Relaxed structures: PtSn on amorphous HfO2

The learned potential PET-MAD made the oxide and the electrode by melting and quenching. DFT then relaxed the atoms toward forces of 0.1 eV/Å.

A periodic stack of oxide and electrode (Hf42O84Pt29Sn29), relaxed in r2SCAN:
184
Lattice="10.5 0 0 0 10.5 0 0 0 27.4676" pbc="T T T"
Hf 3.625 5.809 0.095
O 8.573 3.188 0.174
Hf 5.128 0.264 0.355
O 6.635 9.335 0.856
O 0.919 2.319 0.985
Hf 6.609 7.179 0.989
O 10.383 7.878 1.19
O 5.247 5.81 1.51
O 8.676 0.894 1.627
O 3.088 4.41 1.615
O 0.287 4.779 1.625
O 2.842 6.987 1.659
O 1.511 10.112 1.713
O 4.214 9.633 1.784
Hf 9.962 9.766 2
O 5.699 1.236 2.156
O 8.22 6.558 2.242
Hf 1.631 3.399 2.571
Hf 10.173 6.379 2.586
Hf 2.748 8.77 2.77
O 6.183 7.812 2.919
Hf 6.479 9.799 2.956
Hf 3.981 5.579 3.062
O 8.463 8.99 3.08
Hf 8.77 2.003 3.405
O 2.626 1.841 3.463
O 0.852 7.78 3.588
O 10.184 0.386 3.713
Hf 4.614 1.849 3.728
O 4.949 3.888 3.726
O 0.028 3.081 3.791
O 2.238 4.842 4.052
O 3.824 7.405 4.058
O 7.694 3.517 4.152
O 7.511 0.714 4.261
Hf 7.768 7.278 4.261
O 4.899 10.39 4.274
O 9.331 5.8 4.397
O 2.123 9.755 4.607
Hf 1.111 1.139 5.046
O 6.223 6.223 5.12
O 6.919 9.013 5.144
Hf 6.105 4.088 5.507
O 9.367 8.247 5.487
O 9.503 1.877 5.608
Hf 9.311 4.042 5.59
Hf 0.93 8.341 5.552
Hf 8.803 10.237 5.624
O 5.409 2.068 5.653
Hf 4.369 7.139 5.932
O 2.108 2.572 6.023
Hf 2.227 4.537 6.076
Hf 5.765 10.382 6.111
O 4.293 5.056 6.225
O 2.346 6.984 6.23
O 0.316 10.208 6.313
O 0.355 4.742 6.591
O 7.693 4.253 6.669
O 4.713 8.885 6.833
O 7.529 0.078 7.151
Sn 0.292 7.488 8.922
Sn 2.69 4.744 9.095
Sn 7.948 0.313 9.494
Sn 4.068 2.006 9.9
Sn 9.657 3.994 10.081
Sn 4.353 9.207 10.172
Pt 6.888 8.541 10.677
Pt 9.628 9.09 10.65
Sn 6.327 5.8 10.78
Sn 0.669 0.667 10.863
Pt 1.167 5.891 10.902
Pt 8.88 6.478 10.924
Pt 1.93 8.721 10.93
Pt 1.75 3.048 10.956
Pt 5.932 0.584 11.217
Pt 3.794 5.231 11.463
Pt 5.539 3.324 11.734
Pt 3.068 0.624 12.227
Pt 9.889 2.423 12.396
Sn 3.095 7.282 12.843
Pt 7.966 4.62 12.936
Sn 7.395 1.91 12.959
Pt 0.326 7.442 13.024
Sn 8.143 8.21 12.976
Sn 3.226 3.087 13.242
Sn 0.139 4.78 13.167
Pt 5.966 6.565 13.378
Pt 9.245 0.1 13.649
Sn 1.283 9.711 13.869
Sn 4.976 10.445 13.932
Pt 5.362 4.165 14.517
Sn 0.413 1.827 15.087
Pt 4.169 8.12 15.053
Pt 1.816 4.054 15.275
Pt 9.54 8.527 15.395
Pt 6.49 1.79 15.474
Pt 2.859 0.413 15.57
Sn 7.801 4.225 15.564
Sn 0.507 6.372 15.636
Sn 6.772 7.598 15.724
Sn 3.864 5.642 16.048
Sn 8.235 0.09 16.327
Sn 4.226 2.464 16.604
Pt 1.814 8.467 16.576
Pt 5.624 9.973 16.737
Pt 9.126 2.447 17.063
Pt 8.588 6.325 17.09
Pt 0.294 0.114 17.288
Pt 0.293 4.735 17.689
Pt 4.378 7.639 17.767
Sn 3.225 10.159 18.165
Pt 2.967 3.976 18.264
Sn 10.015 8.236 18.33
Sn 0.929 2.285 18.593
Sn 2.034 6.562 18.676
Sn 8.329 4.362 18.803
Sn 6.711 8.575 18.827
Sn 5.335 5.804 19.43
O 5.513 1.795 20.316
Hf 4.189 3.18 20.642
O 8.312 0.258 20.701
O 5.956 9.139 20.869
O 10.487 5.298 21.14
O 7.538 6.741 21.316
Hf 6.48 0.496 21.423
O 2.841 4.706 21.397
O 4.847 6.739 21.365
Hf 1.1 3.712 21.529
O 2.752 2.124 21.574
Hf 9.943 0.187 21.749
O 10.292 2.164 21.953
O 1.42 10.057 21.954
O 5.236 4.125 22.226
Hf 9.129 6.133 22.276
Hf 6.265 7.826 22.411
O 9.748 8.571 22.385
Hf 3.885 5.737 22.818
O 7.191 1.751 22.893
O 8.57 4.267 22.946
O 4.911 0.541 22.97
Hf 2.959 0.609 22.992
O 2.116 6.595 23.232
Hf 1.179 8.36 23.165
O 7.017 9.622 23.319
Hf 6.713 3.591 23.416
O 0.925 3.779 23.52
O 9.549 0.466 23.669
O 7.823 7.179 23.878
O 4.856 7.303 23.927
O 2.898 9.217 23.864
Hf 9.745 2.566 24.044
O 10.26 6.458 23.994
O 3.346 4.597 24.439
Hf 8.786 9.031 24.382
O 2.546 1.578 24.624
Hf 6.368 0.726 24.661
O 5.406 2.616 24.831
Hf 1.324 5.34 24.845
O 0.36 8.924 24.842
O 6.922 4.848 24.969
O 7.941 2.403 25.148
O 9.806 4.252 25.344
Hf 8.621 6.046 25.494
Hf 3.888 8.368 25.489
Hf 3.555 2.979 25.686
O 7.906 10.319 25.669
O 5.042 10.035 25.807
O 2.428 6.852 26.041
O 10.467 1.876 26.088
O 8.955 7.93 26.136
O 1.961 4.105 26.488
Hf 6.761 3.724 26.627
O 0.092 6.015 26.625
Hf 0.509 8.045 26.741
O 2.275 9.337 26.662
O 4.794 4.173 26.916
O 4.923 7.318 26.95
Hf 8.659 1.159 27.011
O 6.513 1.573 27.016
O 7.501 5.69 27.205
Hf 1.559 0.628 27.331
O 3.458 1.451 27.259
Hf 10.499 3.833 27.271
O 10.159 10.134 27.376

A periodic stack of oxide and electrode (Hf42O84Pt29Sn29), relaxed in r2SCAN:
184
Lattice="10.5 0 0 0 10.5 0 0 0 27.0435" pbc="T T T"
Hf 6.183 2.996 0.022
O 7.534 8.547 0.075
O 10.086 7.734 0.282
O 5.281 1.071 0.356
Hf 8.219 10.439 0.379
O 7.824 1.846 0.814
Hf 3.193 7.287 0.937
O 1.694 5.596 0.981
O 4.482 8.917 1.01
O 4.553 3.28 1.419
O 9.935 10.107 1.486
O 2.934 0.902 1.607
Hf 6.169 8.075 1.657
O 10.159 2.962 1.77
O 7.586 6.56 1.788
Hf 0.911 1.149 1.856
O 6.801 3.897 1.989
O 4.744 6.433 1.968
O 7.182 9.836 2.128
O 2.041 8.295 2.169
Hf 4.739 1.395 2.305
Hf 0.071 8.152 2.31
Hf 0.853 4.568 2.572
O 10.023 6.141 2.629
Hf 8.22 2.678 2.703
Hf 4.9 4.621 2.888
O 1.6 2.655 3.176
O 2.874 4.949 3.395
O 1.081 10.44 3.525
O 6.614 1.421 3.574
O 4.274 10.384 3.644
Hf 8.098 6.24 3.729
O 9.21 1.154 3.807
O 6.543 7.907 3.844
O 9.088 8.323 3.759
O 4.344 2.706 3.981
O 8.818 4.199 3.975
Hf 7.84 10.115 4.073
O 1.089 7.689 4.275
O 6.201 5.195 4.397
Hf 2.633 9.409 4.529
O 3.679 7.583 4.724
O 0.894 4.774 4.751
Hf 2.497 3.15 4.877
Hf 0.213 0.717 5.249
Hf 2.307 6.171 5.308
Hf 4.886 0.94 5.356
O 2.671 1.241 5.401
Hf 5.427 8.217 5.515
O 6.469 10.055 5.534
O 9.093 6.356 5.555
Hf 10.296 8.059 5.734
O 9.233 9.912 5.741
O 0.215 2.6 5.862
Hf 9.552 4.311 5.909
O 3.564 4.682 5.976
O 1.227 9.599 6.009
O 4.072 9.674 6.098
O 5.395 2.517 6.511
O 7.716 4.099 6.511
Hf 5.811 4.654 6.458
O 5.867 6.749 6.718
O 1.106 6.844 6.708
Sn 6.133 2.076 8.499
Sn 0.471 3.537 8.812
Sn 6.495 7.066 9.178
Pt 5.824 4.511 9.372
Pt 1.908 1.273 9.557
Sn 3.017 9.244 9.749
Pt 8.475 3.061 9.788
Sn 3.533 3.374 9.931
Pt 7.384 0.395 10.007
Sn 0.1 6.741 10.041
Sn 9.962 0.805 10.177
Pt 4.512 0.903 10.435
Pt 8.298 5.618 10.534
Pt 8.381 8.409 10.556
Pt 4.437 7.228 10.821
Pt 1.792 4.933 11.082
Pt 0.712 9.042 11.271
Sn 5.88 9.351 11.642
Sn 6.67 2.356 11.783
Sn 9.938 3.939 11.936
Sn 5.918 5.359 12.124
Sn 2.297 0.336 12.373
Pt 8.883 0.187 12.505
Sn 1.904 7.07 12.712
Sn 2.954 3.408 13.145
Sn 9.19 8.127 13.146
Pt 4.741 1.095 13.25
Pt 0.609 2.041 13.437
Pt 8.255 5.675 13.426
Pt 4.355 7.841 13.541
Pt 8.39 2.817 13.808
Pt 6.876 9.453 14.077
Pt 4.636 4.98 14.466
Sn 6.007 2.704 15.026
Pt 0.227 6.968 14.963
Sn 9.278 0.544 15.097
Pt 2.619 1.092 15.062
Sn 6.551 6.895 15.225
Sn 4.673 9.938 15.515
Sn 9.515 4.622 15.569
Sn 2.73 7.7 15.65
Pt 0.822 9.645 16
Pt 8.53 8.611 16.154
Pt 0.6 2.396 16.367
Sn 2.988 3.909 16.447
Pt 8.233 2.476 16.729
Pt 4.785 5.996 17.08
Pt 4.547 1.738 17.176
Pt 5.983 8.55 17.458
Sn 7.409 0.181 17.748
Sn 10.482 7.657 17.674
Sn 2.183 0.57 17.794
Pt 2.156 6.181 17.79
Sn 5.916 3.779 18.093
Sn 0.491 4.231 18.334
Pt 8.402 4.556 18.484
Sn 3.662 8.289 18.709
Sn 7.013 6.651 19.059
O 2.288 2.353 20.383
O 9.547 2.476 20.373
O 7.464 10.21 20.39
Hf 4.169 1.81 20.594
O 6.144 2.474 20.681
O 5.221 7.911 20.967
Hf 8.999 4.659 21.131
O 5.585 5.152 21.143
O 4.409 0.028 21.181
Hf 7.984 1.502 21.158
O 1.067 0.035 21.29
O 2.738 5.759 21.301
O 8.132 6.478 21.332
Hf 0.703 1.995 21.521
O 0.424 4.329 21.468
Hf 6.098 9.592 21.641
O 0.068 7.471 21.931
Hf 4.375 6.479 22.041
O 7.977 3.398 22.343
Hf 5.923 3.773 22.417
O 4.243 2.538 22.526
Hf 1.213 5.857 22.506
O 9.432 1.041 22.572
Hf 0.961 9.159 22.613
O 6.829 0.793 22.779
O 2.603 7.852 22.809
Hf 8.735 7.339 23.057
O 7.039 8.605 23.188
O 9.545 5.449 23.344
O 1.567 2.224 23.371
O 4.396 4.83 23.492
O 6.812 5.075 23.843
O 9.818 8.946 23.881
O 4.923 7.246 24.04
O 1.948 4.877 24.085
Hf 3.243 3.201 24.216
Hf 8.211 1.077 24.28
O 1.669 9.855 24.426
O 9.66 2.614 24.716
Hf 8.488 4.254 24.725
Hf 3.11 8.018 24.774
O 1.041 7.188 24.931
O 8.068 7.139 25.024
O 7.15 2.595 25.096
Hf 0.887 1.635 25.229
Hf 6.395 8.57 25.185
O 3.156 1.473 25.326
Hf 5.389 5.53 25.251
O 4.505 9.424 25.319
O 7.162 10.388 25.551
O 9.627 0.244 25.77
O 4.698 3.712 25.772
Hf 0.334 8.98 25.786
O 1.535 3.347 26.007
Hf 1.266 5.343 26
O 3.322 6.336 26.043
O 9.728 5.193 26.162
O 7.172 4.788 26.405
O 5.888 7.024 26.571
O 2.323 8.713 26.61
Hf 3.463 0.11 26.736
O 1.303 0.521 26.921
Hf 8.322 6.542 26.924

A periodic stack of oxide and electrode (Hf42O84Pt29Sn29), relaxed in r2SCAN:
184
Lattice="10.5 0 0 0 10.5 0 0 0 26.9758" pbc="T T T"
O 6.208 1.178 0.12
O 0.896 0.937 0.248
Hf 2.594 10.355 0.181
Hf 0.942 4.505 0.354
O 7.594 3.279 0.753
Hf 5.799 9.829 0.964
O 6.885 5.757 1.229
O 9.421 6.419 1.155
O 10.078 3.406 1.303
O 1.627 6.335 1.277
O 4.67 3.129 1.472
Hf 9.98 1.139 1.638
O 4.206 6.463 1.568
O 7.191 8.285 1.618
O 3.872 0.485 1.692
O 9.695 9.553 1.73
O 2.333 3.962 1.843
Hf 6.4 2.143 1.926
O 1.942 9.284 1.86
Hf 8.497 4.654 2.047
Hf 0.331 7.891 2.024
O 7.176 0.271 2.226
O 4.936 8.815 2.571
O 1.212 1.399 2.687
Hf 5.949 6.935 2.663
Hf 3.267 2.365 2.956
Hf 2.942 5.636 3.04
O 7.976 2.787 3.178
Hf 3.223 9.381 3.444
Hf 8.176 9.459 3.392
O 2.06 7.529 3.497
O 5.255 1.787 3.623
O 9.682 5.104 3.646
O 6.989 5.293 3.644
O 9.533 0.606 3.752
O 9.766 7.895 3.807
O 3.983 4.047 4.034
O 4.559 6.589 4.181
O 7.18 7.88 4.168
O 3.115 0.721 4.292
Hf 0.923 0.97 4.638
O 1.722 2.902 4.639
O 1.746 5.429 4.761
O 7.253 0.156 4.941
Hf 8.469 6.387 4.853
O 1.368 9.501 4.933
Hf 8.215 1.958 4.981
O 4.62 9.275 5.319
Hf 5.088 0.862 5.423
Hf 6.198 4.456 5.401
Hf 1.203 7.459 5.395
Hf 0.058 4.241 5.452
O 8.375 4.207 5.645
O 10.072 2.157 5.733
O 6.462 2.49 5.879
Hf 3.03 3.883 6.012
O 10.107 6.311 6.02
Hf 4.816 7.348 6.04
O 6.802 6.278 6.15
O 3.868 2.158 6.327
O 2.894 7.295 6.375
O 4.601 5.075 6.458
O 1.309 4.182 7.027
Sn 1.255 8.399 8.419
Sn 4.983 0.452 8.828
Sn 1.097 0.699 8.92
Sn 7.791 5.717 8.871
Pt 1.029 3.248 8.968
Sn 4.685 7.273 9.345
Pt 9.592 7.409 9.522
Sn 8.87 3.021 9.668
Sn 8.188 9.53 9.78
Sn 3.576 3.222 9.966
Pt 3.028 9.557 9.981
Sn 0.664 5.508 10.349
Pt 7.066 1.287 10.415
Pt 5.858 5.01 10.428
Pt 3.228 5.657 10.947
Pt 5.814 9.175 10.904
Pt 0.107 9.694 10.984
Pt 4.465 1.069 11.476
Pt 0.363 3.121 11.586
Sn 1.984 7.831 11.821
Sn 6.929 6.964 11.966
Sn 9.137 1.11 12.205
Sn 1.924 0.763 12.327
Sn 6.04 3.074 12.305
Pt 9.681 7.127 12.251
Pt 3.061 3.17 12.714
Pt 4.83 5.357 13.157
Sn 4.754 9.287 13.277
Sn 9.562 4.782 13.403
Pt 0.771 9.245 13.838
Pt 7.966 2.811 14.131
Pt 3.031 7.577 14.238
Pt 0.658 2.832 14.283
Pt 3.92 1.012 14.433
Sn 8.645 8.307 14.422
Sn 2.499 4.971 14.537
Pt 6.057 7.382 14.709
Pt 9.156 0.444 14.78
Pt 0.285 6.653 14.956
Sn 6.466 4.754 15.158
Sn 6.402 0.957 15.525
Sn 1.429 0.598 15.666
Pt 4.628 9.338 16.224
Pt 2.724 2.813 16.326
Pt 8.048 6.463 16.572
Pt 10.447 9.149 16.645
Pt 7.54 9.32 16.675
Sn 0.064 3.468 16.834
Sn 2.398 7.967 16.785
Pt 8.254 2.369 16.977
Pt 5.5 3.081 17
Pt 1.806 5.353 17.179
Sn 4.093 0.933 17.72
Sn 5.846 7.533 17.709
Sn 10.257 6.806 17.888
Sn 4.137 5.001 18.166
Sn 9.069 0.204 18.332
Sn 7.434 4.465 18.331
O 4.095 4.728 20.333
O 0.749 7.042 20.406
O 3.863 8.303 20.542
O 1.185 3.336 20.835
O 0.691 10.479 20.761
O 6.425 6.642 20.901
O 9.238 4.993 21.039
O 6.274 3.045 21.148
Hf 0.694 5.189 21.277
Hf 4.314 6.544 21.352
O 8.914 8.71 21.423
Hf 7.369 4.86 21.518
Hf 0.404 8.641 21.47
Hf 0.426 1.693 21.656
O 6.181 10.207 21.675
O 3.397 1.285 21.813
O 8.985 1.71 21.897
Hf 4.361 3.278 21.867
Hf 4.065 9.774 21.873
Hf 7.114 8.316 21.956
O 2.569 5.892 22.298
Hf 7.06 1.621 22.484
O 5.259 5.067 22.72
O 2.143 9.188 22.656
O 5.014 7.903 22.814
O 7.799 6.297 23.117
O 5.219 2.103 23.325
O 0.366 4.95 23.271
O 7.477 3.665 23.375
O 0.115 7.658 23.355
O 1.198 1.778 23.503
O 3.207 3.565 23.713
O 7.152 8.89 23.879
O 4.359 10.143 23.913
Hf 3.292 1.431 24.029
Hf 2.198 5.263 24.216
O 7.52 0.995 24.396
Hf 6.441 5.136 24.408
Hf 9.558 6.175 24.374
Hf 1.385 8.781 24.51
O 10.223 10.183 24.503
O 2.957 7.29 24.766
Hf 5.292 8.556 24.752
O 2.118 0.069 25.126
Hf 8.414 9.839 25.227
O 9.452 3.021 25.327
Hf 0.291 1.606 25.354
O 8.115 5.418 25.64
O 0.65 5.759 25.648
O 5.827 6.74 25.569
O 9.094 7.864 25.602
O 5.789 3.68 25.668
Hf 7.617 2.467 25.86
O 1.67 3.177 26.029
O 3.746 1.547 26.058
O 3.188 5.191 26.191
O 6.771 9.056 26.306
O 8.924 0.87 26.635
Hf 4.04 3.382 26.609
O 1.551 8.496 26.576
O 4.216 8.931 26.693
Hf 3.061 7.104 26.896
Hf 7.676 7.07 26.885

A periodic stack of oxide and electrode (Hf42O84Pt29Sn29), relaxed in r2SCAN:
184
Lattice="10.5 0 0 0 10.5 0 0 0 26.9973" pbc="T T T"
O 9.794 0.305 0.06
O 9.264 8.3 0.146
Hf 5.802 4.434 0.245
O 5.018 0.457 0.308
Hf 3.434 7.122 0.36
Hf 3.442 1.982 0.484
Hf 7.584 7.162 0.734
O 1.502 1.366 0.782
O 9.328 5.971 1.081
O 7.454 10.255 1.124
O 9.27 2.845 1.179
O 1.677 6.499 1.354
O 3.405 8.908 1.47
O 4.197 5.612 1.619
Hf 7.406 1.848 1.66
O 5.519 2.907 1.7
O 5.766 7.741 1.687
O 0.921 9.495 1.799
O 6.975 5.371 1.861
Hf 5.326 9.807 1.894
O 2.975 3.392 2.028
Hf 9.427 9.57 2.016
O 3.638 0.916 2.425
Hf 9.111 4.507 2.377
O 8.235 7.98 2.586
Hf 2.264 5.23 2.754
O 0.512 4.001 2.943
O 8.941 0.733 2.975
O 6.147 0.868 3.112
O 7.791 3.157 3.149
Hf 5.513 6.018 3.15
Hf 2.399 9.979 3.128
Hf 4.386 2.708 3.436
O 4.586 9.458 3.843
O 3.629 6.35 4.05
O 1.327 0.934 4.086
O 9.942 9.038 4.12
O 5.702 4.26 4.249
O 8.729 5.422 4.254
O 1.097 6.061 4.382
Hf 1.005 2.818 4.508
O 2.841 3.867 4.487
Hf 8.079 7.838 4.55
O 6.125 7.249 4.651
O 2.329 8.791 4.897
Hf 9.112 0.544 4.997
O 9.584 2.573 5.023
Hf 5.762 0.326 5.115
O 4.424 1.722 5.148
Hf 7.541 3.547 5.12
O 7.555 9.653 5.08
Hf 4.268 8.058 5.377
O 7.303 1.624 5.637
Hf 2.421 5.531 5.825
Hf 0.516 8.517 5.806
Hf 9.918 5.467 5.993
O 9.244 7.397 6.09
O 0.948 4.079 6.207
O 10.337 10.247 6.394
O 5.01 9.506 6.496
O 8.335 4.506 6.66
O 3.87 6.63 6.728
O 1.05 6.721 6.786
Sn 9.499 1.886 8.655
Sn 4.918 6.268 8.93
Sn 4.532 9.541 8.858
Pt 7.831 0.06 9.431
Pt 2.167 10.382 9.445
Sn 1.73 4.462 9.539
Sn 10.223 9.198 9.454
Sn 8.328 6.339 9.806
Pt 6.485 8.139 9.834
Pt 0.459 6.715 10.218
Pt 0.953 2.102 10.343
Pt 4.875 4.039 10.301
Pt 9.461 4.049 10.383
Sn 7.035 2.565 10.531
Sn 3.689 1.747 10.723
Pt 3.172 6.086 11.024
Pt 5.741 0.023 11.13
Sn 2.313 8.522 11.342
Sn 8.414 9.732 11.912
Pt 0.52 10.412 11.862
Pt 4.754 8.235 12.33
Sn 5.429 5.596 12.44
Pt 7.474 7.236 12.376
Sn 9.79 5.977 12.458
Sn 9.56 2.802 12.806
Pt 1.775 2.253 12.919
Pt 7.131 1.537 13.037
Pt 4.536 3.006 13.052
Sn 2.249 4.855 13.351
Sn 4.456 0.361 13.528
Pt 6.757 9.401 14.013
Pt 9.533 0.413 14.186
Sn 0.949 9.034 14.213
Pt 8.9 4.607 14.685
Sn 6.501 3.451 14.821
Pt 0.376 6.492 14.824
Pt 4.357 5.155 14.998
Sn 4.637 7.934 14.974
Sn 8.204 7.297 15.063
Sn 1.263 1.628 15.426
Pt 3.038 10.018 15.591
Pt 7.404 1.003 15.809
Pt 0.743 3.968 16.764
Pt 7.293 5.326 16.849
Sn 2.428 5.996 16.754
Pt 6.771 8.844 16.802
Sn 9.46 10.011 16.768
Sn 8.786 2.981 16.85
Pt 1.006 8.275 16.852
Sn 5.127 0.613 16.973
Pt 3.219 2.38 17.357
Pt 4.896 6.86 17.468
Sn 5.005 4.223 17.721
Sn 9.94 6.185 17.724
Pt 1.415 0.346 17.899
Sn 3.253 8.877 18.296
Sn 7.15 7.24 18.861
Sn 1.233 2.765 19.088
O 9.267 1.388 19.656
O 0.304 8.695 20.178
Hf 0.125 0.091 20.424
O 5.88 1.999 20.798
Hf 7.816 1.873 20.988
O 8.092 3.777 21.006
O 1.967 5.944 21.054
O 3.986 8.066 21.152
O 6.022 5.762 21.255
O 3.584 4.063 21.426
Hf 0.327 7.135 21.39
O 6.505 9.644 21.381
Hf 4.128 6.129 21.502
O 8.735 7.388 21.55
O 3.518 0.759 21.705
O 9.034 10.453 21.762
Hf 1.551 4.099 22
Hf 7.875 5.478 22.034
Hf 4.658 9.63 22.112
Hf 4.616 2.495 22.21
O 10.118 5.301 22.166
O 0.96 0.565 22.253
Hf 7.78 8.833 22.632
O 7.874 1.764 23.03
O 0.128 2.939 22.974
O 1.003 7.946 22.975
Hf 9.815 1.049 23.448
O 2.796 2.789 23.468
O 4.069 6.449 23.53
O 7.192 6.932 23.462
Hf 2.48 0.75 23.657
O 5.528 3.505 23.726
O 1.708 5.101 23.747
O 3.17 9.302 23.69
O 4.695 0.907 23.787
O 8.073 4.435 23.842
O 5.843 8.976 23.792
O 8.858 9.724 24.208
Hf 10.023 4.571 24.25
Hf 2.34 7.47 24.289
Hf 7.13 2.705 24.666
O 10.076 6.519 24.836
O 0.755 0.626 24.918
Hf 5.829 7.026 24.893
Hf 3.211 4.28 25.043
O 9.301 2.389 25.111
Hf 4.981 10.169 25.343
O 6.831 0.717 25.41
O 3.046 0.419 25.845
O 4.204 8.175 25.767
O 2.272 6.021 25.927
O 4.626 5.634 26.002
O 1.508 8.262 26.098
Hf 8.2 9.901 26.069
O 2.071 3.123 26.168
O 4.535 3.15 26.235
O 6.763 8.469 26.18
O 10.466 4.481 26.275
O 7.005 5.906 26.27
Hf 0.081 2.5 26.702
O 7.158 3.062 26.739
Hf 0.225 6.531 26.657
Hf 1.281 10.158 26.717

A periodic stack of oxide and electrode (Hf42O84Pt29Sn29), relaxed in r2SCAN:
184
Lattice="10.5 0 0 0 10.5 0 0 0 27.3475" pbc="T T T"
Hf 6.102 3.813 0.062
Hf 1.114 1.328 0.198
Hf 2.392 4.579 0.154
O 7.905 5.136 0.527
Hf 10.394 8.485 0.562
Hf 7.845 0.986 0.703
O 9.728 1.849 0.888
O 5.952 1.942 1.076
O 0.102 4.713 1.107
O 1.281 9.987 1.075
O 9.047 9.78 1.282
O 1.501 7.582 1.522
O 6.87 7.187 1.715
O 4.008 9.413 1.767
O 5.701 4.568 1.937
O 6.724 10.043 1.867
O 1.489 2.343 1.997
O 2.523 5.277 1.961
O 9.587 7.298 2.037
O 7.93 3.161 2.271
Hf 9.929 3.119 2.588
Hf 7.502 5.352 2.624
Hf 0.814 5.997 2.676
Hf 8.056 8.577 2.738
Hf 2.264 9.046 2.757
O 4.1 1.309 3.024
Hf 5.694 2.8 2.97
Hf 5.309 10.201 3.263
O 9.454 4.994 3.5
O 1.49 0.163 3.711
Hf 2.402 2.189 3.741
O 1.199 3.972 4.002
O 6.502 1.324 4.129
O 9.459 1.952 4.13
O 4.082 3.46 4.145
O 7.818 6.78 4.114
O 1.381 7.597 4.087
O 9.177 9.439 4.241
O 6.561 8.993 4.348
O 3.865 9.056 4.254
O 6.79 4.116 4.378
Hf 10.44 0.381 5.039
Hf 7.687 2.376 5.502
Hf 8.828 5.743 5.501
O 1.351 1.926 5.574
O 5.132 6.175 5.621
Hf 4.822 4.251 5.797
Hf 4.669 8.033 5.828
O 0.352 5.81 5.923
Hf 7.856 9.142 5.961
Hf 1.067 3.884 6.072
Hf 1.063 7.756 6.069
O 8.463 0.58 6.24
O 9.144 3.759 6.171
O 9.075 7.577 6.397
O 0.514 9.594 6.411
O 2.938 4.205 6.505
O 6.107 2.926 6.586
O 2.9 7.805 6.69
O 6.129 8.816 6.894
Sn 7.672 4.918 8.248
Sn 2.285 0.446 9.299
Sn 0.764 4.039 9.33
Sn 8.985 1.056 9.397
Sn 9.994 7.894 9.351
Pt 7.134 2.964 9.889
Pt 7.958 9.247 10.112
Pt 9.21 5.565 10.232
Pt 1.74 8.515 10.487
Sn 6.023 0.515 10.564
Sn 5.102 4.44 10.745
Pt 0.549 1.857 10.944
Pt 2.542 4.057 11.416
Pt 3.633 10.198 11.409
Pt 6.812 6.376 11.489
Sn 1.055 6.241 11.739
Sn 8.998 3.385 11.752
Sn 4.935 8.006 12.082
Pt 8.874 0.497 12.444
Sn 1.029 10.168 12.441
Sn 3.973 2.038 12.453
Sn 8.4 8.385 12.613
Pt 6.707 2.261 12.725
Pt 9.202 5.915 13.06
Pt 4.327 5.488 13.154
Pt 6.432 10.073 13.308
Sn 1.221 3.154 13.586
Sn 6.867 4.82 13.792
Sn 2.526 7.207 14.105
Pt 4.054 9.367 14.291
Pt 9.106 3.127 14.424
Pt 4.771 3.191 14.663
Pt 2.719 1.326 14.823
Sn 9.638 0.569 14.989
Pt 1.31 9.532 15.005
Pt 9.287 8.114 15.17
Sn 10.374 5.461 15.326
Pt 2.634 4.801 15.351
Sn 6.577 8.459 15.483
Pt 5.448 5.992 15.666
Pt 5.262 0.662 15.887
Sn 7.193 2.408 16.351
Pt 1.346 7.268 16.61
Sn 1.576 2.815 16.851
Sn 3.478 9.199 17.043
Pt 8.028 10.334 17.002
Pt 9.377 3.871 17.242
Pt 4.871 3.805 17.271
Sn 3.432 5.995 17.733
Sn 10.365 9.148 17.72
Sn 7.092 5.313 17.83
Pt 5.507 7.672 17.896
Pt 1.761 0.414 18.304
Sn 4.235 1.551 18.366
Sn 10.138 6.107 18.374
Pt 8.135 7.808 18.417
Sn 9.684 1.537 18.463
Sn 6.281 9.915 19.015
O 6.96 5.026 19.941
O 0.406 6.128 20.328
Hf 6.963 6.898 20.84
O 9.331 3.635 21.019
Hf 1.784 0.14 21.113
O 7.452 1.495 21.243
O 5.05 7.19 21.17
O 6.609 9.592 21.214
O 2.013 8.532 21.277
O 10.308 9.971 21.282
O 2.027 2.211 21.401
O 5.216 2.893 21.402
Hf 7.392 3.553 21.369
O 8.638 7.951 21.506
O 3.881 10.24 21.463
Hf 0.455 4.505 21.619
Hf 0.14 7.766 21.596
Hf 5.583 0.875 21.966
O 2.482 4.948 22.15
Hf 3.854 8.284 22.183
Hf 8.42 10.033 22.216
Hf 3.456 3.191 22.363
O 7.186 5.609 22.38
O 0.092 6.077 22.896
O 1.67 0.249 23.266
O 9.26 1.043 23.431
O 4.314 1.622 23.446
O 7.406 3.348 23.387
O 0.641 3.644 23.425
O 0.184 8.429 23.533
O 6.785 0.43 23.568
O 2.671 7.411 23.812
O 4.629 5.614 23.895
O 4.879 8.792 23.852
O 8.271 8.862 23.948
Hf 0.432 1.763 24.099
Hf 6.547 5.121 24.23
Hf 1.897 5.325 24.199
O 2.925 3.479 24.395
Hf 1.593 9.242 24.707
Hf 7.754 1.948 24.841
Hf 9.543 7.226 24.82
O 6.552 7.197 24.873
Hf 6.587 9.354 24.953
Hf 4.369 7.11 25.241
O 9.572 2.709 25.275
O 5.899 3.179 25.312
Hf 4.146 2.168 25.444
O 8.275 5.447 25.371
O 0.255 5.55 25.519
O 0.734 0.436 25.684
O 5.244 0.43 25.774
O 2.841 5.868 26.021
O 0.496 8.151 25.976
O 3.121 8.784 26.011
O 7.764 0.261 26.176
O 5.579 5.599 26.46
O 1.154 3.203 26.642
Hf 9.57 4.232 26.618
O 8.708 7.846 26.602
O 5.622 8.456 26.705
O 7.799 2.811 26.811
O 3.059 1.073 26.873
Hf 7.049 6.858 27.065
O 4.017 3.491 27.155
Hf 4.198 9.915 27.17
